Relaxed structures: Fm-3m Al(111) on I4/mcm W5Si3(100)

14 cells of Al(111) on 2 of W5Si3(100), with [1-21] along [001]; the film is strained by +1.1% and −2.5% in the plane and +0.8% along its normal. The learned potential PET-MAD placed the film on the substrate, for up to three pairs of terminations. DFT then relaxed up to 6 Å on each side of the interface, with the rest of the substrate held and the rest of the film rigid, and the same atoms of each slab alone.

The interface (Al84Si36W60), relaxed in r2SCAN+rVV10:
180
Lattice="4.9253 0 0 0 19.1909 0 0 0 40.96" pbc="T T F"
W 0.003 4.175 6.583
W 2.465 5.421 6.582
W 0.003 13.771 6.583
W 2.465 15.016 6.582
Si 2.465 2.991 7.227
Si 0.006 6.6 7.224
Si 2.465 12.586 7.227
Si 0.006 16.195 7.224
W 0.003 2.219 8.251
W 2.463 7.379 8.252
W 0.003 11.815 8.251
W 2.463 16.975 8.252
Si 1.23 0.002 8.603
Si 3.694 0.003 8.604
Si 1.23 9.598 8.603
Si 3.694 9.598 8.604
W 1.234 4.798 8.969
W 3.696 4.795 8.968
W 1.234 14.394 8.969
W 3.696 14.391 8.968
W 2.462 2.121 9.617
W 0.001 7.479 9.612
W 2.462 11.717 9.617
W 0.001 17.074 9.612
Si 0.002 3.16 10.561
Si 2.467 6.436 10.561
Si 0.002 12.755 10.561
Si 2.467 16.031 10.561
W 4.923 0.663 10.968
W 2.464 8.934 10.965
W 4.923 10.258 10.968
W 2.464 18.529 10.965
W 2.463 4.06 11.562
W 0.002 5.538 11.558
W 2.463 13.655 11.562
W 0.002 15.133 11.558
Si 2.463 1.61 12.078
Si 0 7.986 12.078
Si 2.463 11.205 12.078
Si 0 17.581 12.078
W 0 2.653 12.963
W 2.463 6.943 12.963
W 0 12.248 12.963
W 2.463 16.538 12.963
W 1.231 0 13.688
W 3.694 0 13.688
Si 1.231 4.798 13.688
Si 3.694 4.798 13.688
W 1.231 9.595 13.688
W 3.694 9.595 13.688
Si 1.231 14.393 13.688
Si 3.694 14.393 13.688
W 2.463 2.653 14.413
W 0 6.943 14.413
W 2.463 12.248 14.413
W 0 16.538 14.413
Si 0.002 1.611 15.292
Si 2.459 7.984 15.297
Si 0.002 11.209 15.293
Si 2.464 17.578 15.296
W 4.917 4.047 15.828
W 2.454 5.539 15.835
W 0.009 13.656 15.836
W 2.472 15.141 15.83
W 2.472 0.673 16.347
W 4.923 18.515 16.344
W 4.921 8.93 16.37
W 2.458 10.266 16.371
Si 4.907 6.422 16.842
Si 2.481 12.769 16.834
Si 2.436 3.153 16.865
Si 0.03 16.036 16.861
W 4.907 2.142 17.758
W 2.458 7.455 17.76
W 4.924 11.733 17.756
W 2.488 17.043 17.769
W 1.218 4.8 18.441
W 3.676 4.78 18.443
W 1.249 14.389 18.445
W 3.716 14.408 18.439
Si 1.235 19.183 18.584
Si 1.227 9.599 18.712
Si 3.684 9.603 18.69
Si 3.701 19.18 18.658
W 0.003 7.452 19.126
W 2.435 11.757 19.114
W 2.455 2.101 19.206
W 0.027 17.065 19.201
Si 4.903 12.684 20.148
Si 4.923 3.111 20.154
Si 2.444 6.489 20.155
Si 2.482 16.082 20.169
W 2.387 4.034 20.924
W 4.856 5.577 20.917
W 2.539 13.603 20.924
W 0.077 15.126 20.948
Al 1.222 19.166 21.204
Al 0.574 8.308 21.619
Al 1.395 11.12 21.634
Al 3.6 1.405 21.701
Al 3.919 17.63 21.829
Al 3.829 11.866 22.616
Al 2.924 9.253 22.742
Al 1.386 16.701 22.709
Al 1.225 2.331 22.75
Al 3.818 3.914 23.05
Al 3.744 6.73 23.013
Al 1.058 13.625 23.049
Al 1.302 5.266 23.099
Al 3.53 14.968 23.082
Al 2.552 19.114 23.838
Al 0.361 9.356 24.323
Al 0.151 17.758 24.957
Al 2.759 10.759 25.083
Al 0.272 12.064 25.107
Al 2.659 16.469 25.143
Al 0.305 1.158 25.155
Al 2.787 2.434 25.201
Al 0.366 3.883 25.243
Al 2.787 8.082 25.218
Al 2.73 13.519 25.232
Al 2.828 5.291 25.262
Al 0.366 6.741 25.273
Al 0.251 14.976 25.257
Al 1.935 1.207 27.523
Al 4.397 2.578 27.523
Al 1.935 3.949 27.523
Al 4.397 5.32 27.523
Al 1.935 6.69 27.523
Al 4.397 8.061 27.523
Al 1.935 9.432 27.523
Al 4.397 10.803 27.523
Al 1.935 12.173 27.523
Al 4.397 13.544 27.523
Al 1.935 14.915 27.523
Al 4.397 16.286 27.523
Al 1.935 17.657 27.523
Al 4.397 19.027 27.523
Al 3.576 1.207 29.838
Al 1.114 2.578 29.838
Al 3.576 3.949 29.838
Al 1.114 5.32 29.838
Al 3.576 6.69 29.838
Al 1.114 8.061 29.838
Al 3.576 9.432 29.838
Al 1.114 10.803 29.838
Al 3.576 12.173 29.838
Al 1.114 13.544 29.838
Al 3.576 14.915 29.838
Al 1.114 16.286 29.838
Al 3.576 17.657 29.838
Al 1.114 19.027 29.838
Al 0.272 1.202 32.145
Al 2.734 2.573 32.145
Al 0.272 3.944 32.145
Al 2.734 5.315 32.145
Al 0.272 6.685 32.145
Al 2.734 8.056 32.145
Al 0.272 9.427 32.145
Al 2.734 10.798 32.145
Al 0.272 12.169 32.145
Al 2.734 13.539 32.145
Al 0.272 14.91 32.145
Al 2.734 16.281 32.145
Al 0.272 17.652 32.145
Al 2.734 19.023 32.145
Al 1.898 1.196 34.475
Al 4.361 2.566 34.475
Al 1.898 3.937 34.475
Al 4.361 5.308 34.475
Al 1.898 6.679 34.475
Al 4.361 8.05 34.475
Al 1.898 9.42 34.475
Al 4.361 10.791 34.475
Al 1.898 12.162 34.475
Al 4.361 13.533 34.475
Al 1.898 14.903 34.475
Al 4.361 16.274 34.475
Al 1.898 17.645 34.475
Al 4.361 19.016 34.475

The strained slab of Fm-3m Al(111) alone (Al84), relaxed in r2SCAN+rVV10:
84
Lattice="4.9253 0 0 0 19.1909 0 0 0 25.6" pbc="T T F"
Al 3.632 1.2 6.952
Al 1.169 2.571 6.952
Al 3.632 3.941 6.952
Al 1.169 5.312 6.952
Al 3.632 6.683 6.952
Al 1.169 8.054 6.952
Al 3.632 9.425 6.952
Al 1.169 10.795 6.952
Al 3.632 12.166 6.952
Al 1.169 13.537 6.952
Al 3.632 14.908 6.952
Al 1.169 16.279 6.952
Al 3.632 17.649 6.952
Al 1.169 19.02 6.952
Al 0.32 1.2 9.309
Al 2.783 2.571 9.309
Al 0.32 3.942 9.309
Al 2.783 5.313 9.309
Al 0.32 6.684 9.309
Al 2.783 8.054 9.309
Al 0.32 9.425 9.309
Al 2.783 10.796 9.309
Al 0.32 12.167 9.309
Al 2.783 13.538 9.309
Al 0.32 14.908 9.309
Al 2.783 16.279 9.309
Al 0.32 17.65 9.309
Al 2.783 19.021 9.309
Al 1.946 1.201 11.643
Al 4.409 2.572 11.643
Al 1.946 3.942 11.643
Al 4.409 5.313 11.643
Al 1.946 6.684 11.643
Al 4.409 8.055 11.643
Al 1.946 9.425 11.643
Al 4.409 10.796 11.643
Al 1.946 12.167 11.643
Al 4.409 13.538 11.643
Al 1.946 14.909 11.643
Al 4.409 16.279 11.643
Al 1.946 17.65 11.643
Al 4.409 19.021 11.643
Al 3.588 1.201 13.958
Al 1.125 2.572 13.958
Al 3.588 3.942 13.958
Al 1.125 5.313 13.958
Al 3.588 6.684 13.958
Al 1.125 8.055 13.958
Al 3.588 9.425 13.958
Al 1.125 10.796 13.958
Al 3.588 12.167 13.958
Al 1.125 13.538 13.958
Al 3.588 14.909 13.958
Al 1.125 16.279 13.958
Al 3.588 17.65 13.958
Al 1.125 19.021 13.958
Al 0.283 1.196 16.265
Al 2.746 2.567 16.265
Al 0.283 3.938 16.265
Al 2.746 5.308 16.265
Al 0.283 6.679 16.265
Al 2.746 8.05 16.265
Al 0.283 9.421 16.265
Al 2.746 10.791 16.265
Al 0.283 12.162 16.265
Al 2.746 13.533 16.265
Al 0.283 14.904 16.265
Al 2.746 16.275 16.265
Al 0.283 17.645 16.265
Al 2.746 19.016 16.265
Al 1.909 1.189 18.594
Al 4.372 2.56 18.594
Al 1.909 3.931 18.594
Al 4.372 5.301 18.594
Al 1.909 6.672 18.594
Al 4.372 8.043 18.594
Al 1.909 9.414 18.594
Al 4.372 10.785 18.594
Al 1.909 12.155 18.594
Al 4.372 13.526 18.594
Al 1.909 14.897 18.594
Al 4.372 16.268 18.594
Al 1.909 17.639 18.594
Al 4.372 19.009 18.594
